Relaxed surfaces of Sc2CuSi2 (P4/mbm)

Miller indices refer to the conventional cell with roughly a = 6.4 Å, c = 4.0 Å. A slab's termination, or an adsorbate's site, needn't be the most stable one. Unless it was free, the lattice is the bulk crystal's, which may come from another functional.

A (201) slab (10 Cu, 20 Sc and 20 Si atoms), relaxed in r2SCAN:
50
Lattice="6.3453 0 0 0 10.3833 0 0 0 26.2736" pbc="T T F"
Si 0.947 1.976 7.428
Si 2.226 7.168 7.428
Sc 2.102 4.369 7.786
Sc 1.07 9.561 7.786
Cu 3.096 1.501 8.402
Cu 0.076 6.692 8.402
Si 5.459 0.899 8.543
Sc 5.269 3.656 8.546
Si 4.059 6.091 8.543
Sc 4.249 8.847 8.546
Si 0.851 5.057 10.008
Si 2.321 10.249 10.008
Sc 1.051 2.259 10.269
Sc 2.121 7.45 10.269
Cu 3.189 4.6 10.614
Cu 6.329 9.792 10.614
Sc 4.27 1.653 10.986
Sc 5.248 6.845 10.986
Si 5.487 4.046 11.291
Si 4.031 9.238 11.291
Si 2.336 3.136 12.471
Si 0.836 8.328 12.471
Sc 2.099 0.328 12.763
Sc 1.074 5.52 12.763
Cu 0 2.628 13.137
Cu 3.173 7.82 13.137
Sc 4.247 4.928 13.511
Sc 5.271 10.12 13.511
Si 4.009 2.12 13.803
Si 5.509 7.311 13.803
Si 0.858 1.21 14.983
Si 2.314 6.402 14.983
Sc 2.075 3.603 15.287
Sc 1.098 8.795 15.287
Cu 3.156 0.656 15.66
Cu 0.017 5.847 15.66
Sc 5.294 2.997 16.004
Sc 4.224 8.189 16.004
Si 5.494 0.199 16.266
Si 4.024 5.391 16.266
Sc 1.076 1.6 17.728
Si 0.886 4.357 17.73
Sc 2.096 6.792 17.728
Si 2.286 9.548 17.73
Cu 3.249 3.755 17.872
Cu 6.269 8.947 17.872
Sc 4.243 0.887 18.487
Sc 5.275 6.078 18.487
Si 5.398 3.28 18.845
Si 4.12 8.471 18.845

A (211) slab (20 Cu, 40 Sc and 40 Si atoms), relaxed in r2SCAN:
100
Lattice="9.8699 0 0 -4.7368 14.3585 0 0 0 26.5754" pbc="T T F"
Cu 5.171 11.64 8.022
Si 3.896 0.128 8.292
Si 0.85 1.868 8.295
Si 1.503 7.296 8.284
Si -1.51 8.982 8.282
Sc 6.056 1.77 8.377
Sc 3.666 8.92 8.361
Sc 0.581 4.74 8.621
Sc 6.408 7.046 8.642
Sc -1.855 11.935 8.58
Sc 4.11 14.222 8.606
Si 2.95 11.681 8.719
Si 8.561 2.571 8.841
Si 5.375 4.488 8.779
Si 6.202 9.715 8.817
Cu 3.457 5.974 8.921
Cu 1.099 13.177 8.909
Sc 3.235 2.721 9.083
Sc 0.854 9.88 9.09
Cu 1.792 0.115 9.761
Cu -0.59 7.287 9.78
Sc 7.703 4.604 10.501
Sc 5.36 11.803 10.579
Si 5.446 3.008 10.714
Si 2.438 4.747 10.702
Si 3.088 10.18 10.697
Si 0.064 11.927 10.676
Sc 4.572 0.428 10.937
Sc 2.208 7.598 10.934
Cu 7.534 1.619 10.979
Sc 0.526 2.743 11.009
Cu 5.147 8.777 10.957
Sc -1.838 9.923 11.002
Si 9.565 0.171 11.174
Si 7.207 7.335 11.166
Si 0.261 5.543 11.271
Si -2.084 12.721 11.275
Sc 2.55 12.856 11.339
Sc 4.921 5.678 11.365
Cu 3.416 3.014 12.12
Cu 1.05 10.196 12.102
Sc 1.918 0.401 12.903
Sc -0.443 7.592 12.914
Si 6.544 0.502 12.968
Si 7.17 5.871 13.022
Si 4.173 7.682 12.974
Si 4.796 13.056 13.033
Sc 3.965 10.488 13.245
Sc 6.332 3.314 13.257
Cu -0.667 4.483 13.277
Sc 2.221 5.667 13.33
Cu -3.016 11.671 13.298
Sc -0.145 12.841 13.318
Si 1.391 3.099 13.543
Si 4.379 1.294 13.607
Si 2.014 8.473 13.602
Si -0.983 10.284 13.553
Sc 9.006 1.395 13.672
Sc 6.63 8.563 13.661
Cu 5.137 5.958 14.473
Cu 2.77 13.14 14.456
Sc 3.637 3.298 15.236
Sc 1.266 10.477 15.21
Si 8.271 3.433 15.301
Si 5.926 10.612 15.304
Si 1.358 1.625 15.401
Si -1.02 8.819 15.41
Cu 3.39 0.177 15.596
Sc 6.352 1.368 15.638
Sc -1.845 6.232 15.574
Cu 1.039 7.378 15.619
Sc 3.979 8.556 15.642
Sc -4.209 13.412 15.567
Si 6.122 4.228 15.9
Si 3.099 5.974 15.878
Si 3.749 11.408 15.874
Si 0.741 13.147 15.862
Sc 0.826 4.351 15.997
Sc -1.517 11.55 16.074
Cu 9.131 1.681 16.814
Cu 6.776 8.868 16.795
Sc 5.333 6.274 17.485
Sc 2.952 13.434 17.493
Cu 5.088 2.978 17.667
Cu 2.73 10.181 17.654
Si -2.374 13.583 17.735
Si -0.015 6.44 17.758
Si 0.812 11.667 17.797
Si 3.237 4.474 17.856
Sc -0.221 9.109 17.934
Sc 2.077 1.932 17.969
Sc 8.041 4.22 17.995
Sc 5.606 11.415 17.954
Sc 4.867 0.026 18.199
Sc 2.521 7.235 18.214
Si 7.028 1.668 18.284
Si -2.173 7.172 18.293
Si 4.684 8.858 18.292
Si -4.533 14.287 18.281
Cu 1.016 4.515 18.553

A (100) slab (8 Cu, 16 Sc and 16 Si atoms), relaxed in r2SCAN:
40
Lattice="4.1095 0 0 0 12.6907 0 0 0 27.5907" pbc="T T F"
Cu 0 0.203 7.901
Si 0 2.496 8.27
Si 0 8.939 8.41
Sc 2.055 4.163 8.531
Sc 2.055 10.629 8.464
Sc 2.055 1.15 9.533
Sc 2.055 7.523 9.483
Si 0 5.498 9.682
Si 0 11.717 9.851
Cu 0 3.179 10.669
Cu 0 9.524 10.748
Si 0 7.185 11.41
Si 0 0.851 11.49
Sc 2.055 5.275 11.672
Sc 2.055 11.647 11.752
Sc 2.055 2.091 12.721
Sc 2.055 8.418 12.706
Si 0 4.012 12.953
Si 0 10.377 12.983
Cu 0 0.005 13.831
Cu 0 6.34 13.76
Si 0 2.334 14.638
Si 0 8.659 14.608
Sc 2.055 4.254 14.869
Sc 2.055 10.618 14.885
Sc 2.055 7.39 15.839
Sc 2.055 1.07 15.919
Si 0 5.495 16.101
Si 0 11.851 16.18
Cu 0 9.512 16.843
Cu 0 3.166 16.922
Si 0 7.319 17.74
Si 0 0.848 17.909
Sc 2.055 5.196 18.058
Sc 2.055 11.513 18.108
Sc 2.055 2.182 19.06
Sc 2.055 8.407 19.127
Si 0 10.097 19.181
Si 0 3.85 19.321
Cu 0 6.143 19.69

A (310) slab (12 Cu, 24 Sc and 24 Si atoms), relaxed in r2SCAN:
60
Lattice="4.1095 0 0 0 20.0657 0 0 0 25.8781" pbc="T T F"
Sc 2.055 9.839 7.617
Sc 2.055 6.17 7.725
Si 0 15.851 7.664
Si 0 19.684 7.833
Si 0 4.412 7.956
Sc 2.055 14.179 8.054
Sc 2.055 17.659 8.12
Si 0 7.94 8.213
Cu 0 11.947 8.224
Cu 0 1.995 8.274
Si 0 9.977 9.446
Sc 2.055 0.337 9.638
Sc 2.055 3.701 9.599
Si 0 13.728 9.764
Si 0 18.564 9.94
Cu 0 5.96 9.954
Cu 0 16.123 10.031
Sc 2.055 11.662 10.177
Sc 2.055 8.275 10.27
Si 0 1.886 10.606
Si 0 4.07 11.563
Sc 2.055 14.429 11.57
Sc 2.055 17.768 11.574
Si 0 7.517 11.854
Cu 0 10.002 11.874
Si 0 12.532 11.921
Cu 0 20.031 12.023
Sc 2.055 5.651 12.286
Sc 2.055 2.355 12.409
Si 0 15.995 12.408
Sc 2.055 11.691 13.47
Si 0 18.116 13.47
Sc 2.055 8.395 13.592
Cu 0 14.08 13.855
Si 0 1.514 13.957
Cu 0 4.044 14.004
Si 0 6.529 14.024
Si 0 9.976 14.315
Sc 2.055 16.343 14.304
Sc 2.055 19.683 14.308
Si 0 12.16 15.272
Sc 2.055 5.771 15.608
Sc 2.055 2.384 15.701
Cu 0 17.989 15.847
Cu 0 8.086 15.924
Si 0 15.548 15.938
Si 0 0.318 16.115
Sc 2.055 13.71 16.24
Sc 2.055 10.346 16.279
Si 0 4.069 16.432
Cu 0 12.051 17.604
Cu 0 2.099 17.654
Si 0 6.106 17.665
Sc 2.055 16.452 17.758
Sc 2.055 19.932 17.825
Si 0 9.634 17.923
Si 0 14.428 18.045
Sc 2.055 7.876 18.153
Si 0 18.261 18.214
Sc 2.055 4.207 18.261

A (301) slab (12 Cu, 24 Sc and 24 Si atoms), relaxed in r2SCAN with the first 25 atoms held:
60
Lattice="6.3453 0 0 0 13.8655 0 0 0 26.1556" pbc="T T F"
Si 4.012 0.366 10.989
Sc 1.089 7.184 11.211
Cu 3.173 9.51 11.183
Sc 5.256 11.835 11.155
Si 2.334 4.788 11.377
Si 5.506 9.126 11.929
Cu 0 4.404 12.123
Sc 4.262 6.729 12.095
Sc 2.083 2.078 12.152
Si 0.839 13.548 12.318
Si 4.012 4.02 12.869
Sc 5.256 1.624 13.035
Sc 1.089 10.838 13.092
Cu 3.173 13.164 13.064
Si 2.334 8.442 13.258
Si 5.506 12.78 13.81
Sc 2.083 5.732 14.032
Cu 0 8.058 14.004
Sc 4.262 10.383 13.976
Si 0.839 3.336 14.198
Si 4.012 7.674 14.75
Cu 3.173 2.952 14.944
Sc 5.256 5.277 14.916
Sc 1.089 0.627 14.973
Si 2.334 12.096 15.139
Si 2.252 11.423 7.58
Sc 1.018 13.725 7.587
Si 5.718 1.752 8.238
Sc 2.128 8.766 8.436
Sc 4.238 13.358 8.383
Si 0.952 6.36 8.508
Cu 0.081 11.168 8.616
Si 4.082 10.613 8.907
Sc 1.009 3.633 9.25
Sc 5.285 8.215 9.306
Si 2.299 1.202 9.465
Cu 3.124 6.096 9.541
Si 5.485 5.531 9.871
Sc 4.319 3.072 10.19
Cu 0.021 0.705 10.333
Sc 2.144 12.288 10.322
Si 0.859 9.881 10.479
Si 5.491 2.581 15.653
Sc 4.208 0.181 15.812
Sc 2.011 9.358 15.917
Cu 0.037 11.701 15.858
Si 0.84 6.936 16.247
Cu 3.212 6.392 16.595
Si 4.111 11.31 16.555
Sc 1.06 4.257 16.823
Sc 5.321 8.838 16.913
Si 2.27 1.865 17.222
Cu 6.263 1.284 17.515
Si 5.383 6.108 17.621
Sc 4.224 3.696 17.697
Sc 2.074 13.031 17.771
Si 0.696 10.644 18.081
Cu 2.974 10.473 18.34
Si 4.094 1.023 18.541
Sc 5.277 12.536 18.568
